Relaxed structures: ZnS0.375Te0.625/Hg0.0625Mg0.9375Se on InP(001)

Each layer is strained to the substrate's lattice, and an alloy is one quasirandom cell.

A superlattice of the two layers (Hg2Mg22S11Se24Te13Zn24), relaxed in r2SCAN:
96
Lattice="8.3226 0 0 0 8.3226 0 0 0 35.3" pbc="T T T"
Zn 3.999 0.031 0.735
Zn 3.996 4.127 0.745
Zn 0.197 4.159 0.796
Zn 0.199 8.32 0.786
Te 6.233 0.019 2.131
Te 6.232 4.139 2.139
S 2.12 0.021 2.175
S 2.118 4.136 2.183
Zn 2.21 6.242 3.414
Zn 2.108 2.077 3.494
Zn 6.091 6.243 3.641
Zn 6.234 2.076 3.717
S 0.053 2.081 4.847
S 4.114 2.08 4.853
Te 0.049 6.243 4.939
S 4.099 6.243 4.873
Zn 4.136 0.014 6.11
Zn 4.136 4.149 6.112
Zn 0.022 0.209 6.277
Zn 0.022 3.954 6.279
Te 2.132 0.068 7.785
Te 6.192 0.063 7.783
Te 2.133 4.103 7.79
Te 6.192 4.108 7.787
Zn 2.063 6.251 9.249
Zn 6.242 6.25 9.316
Zn 2.264 2.083 9.445
Zn 6.044 2.083 9.489
Te 0.038 2.081 10.868
S 4.11 2.082 10.889
Te 0.041 6.252 10.891
Te 4.113 6.258 10.861
Zn 4.015 0.17 12.308
Zn 4.01 4.011 12.275
Zn 0.193 0.023 12.481
Zn 0.193 4.149 12.465
S 2.158 0.067 13.796
Te 6.201 0.062 13.786
S 2.164 4.122 13.771
Te 6.192 4.12 13.754
Zn 2.261 6.252 14.977
Zn 2.109 2.105 15.148
Zn 6.002 6.244 15.234
Zn 6.229 2.105 15.402
Te 0.043 6.154 16.423
S 0.069 2.136 16.461
S 4.095 2.095 16.539
S 4.061 6.246 16.532
Mg 4.118 0.019 17.895
Mg 4.115 4.157 17.916
Hg 0.049 0.056 18.041
Mg 0.035 3.96 18.089
Se 6.129 0.024 19.515
Se 2.119 4.14 19.545
Se 6.197 4.139 19.462
Se 2.207 0.026 19.607
Mg 6.203 2.093 21.031
Mg 2.086 6.231 21.04
Mg 6.23 6.232 20.984
Mg 2.11 2.098 21.09
Se 8.304 2.082 22.531
Se 4.173 6.235 22.542
Se 8.305 6.24 22.518
Se 4.173 2.085 22.598
Mg 8.316 4.165 24.048
Mg 8.316 8.319 24.045
Mg 4.161 4.175 24.071
Mg 4.161 8.307 24.067
Se 2.076 4.163 25.567
Se 6.241 4.163 25.564
Se 2.073 8.318 25.574
Se 6.243 8.318 25.57
Mg 2.093 2.082 27.085
Mg 6.225 2.082 27.069
Mg 2.093 6.238 27.089
Mg 6.225 6.238 27.073
Se 4.171 2.082 28.612
Se 8.31 2.156 28.555
Se 4.171 6.237 28.612
Se 8.31 6.164 28.551
Mg 4.188 4.159 30.136
Mg 4.194 8.32 30.116
Hg 8.292 8.318 30.134
Mg 8.294 4.163 30.151
Se 2.08 4.166 31.601
Se 6.243 4.164 31.706
Se 2.158 8.313 31.664
Se 6.169 8.314 31.769
Mg 2.064 2.095 33.1
Mg 2.088 6.221 33.129
Mg 6.259 2.095 33.245
Mg 6.246 6.222 33.272
Se 4.091 2.086 34.65
Se 0.076 2.081 34.704
Se 0.079 6.236 34.711
Se 4.096 6.233 34.708
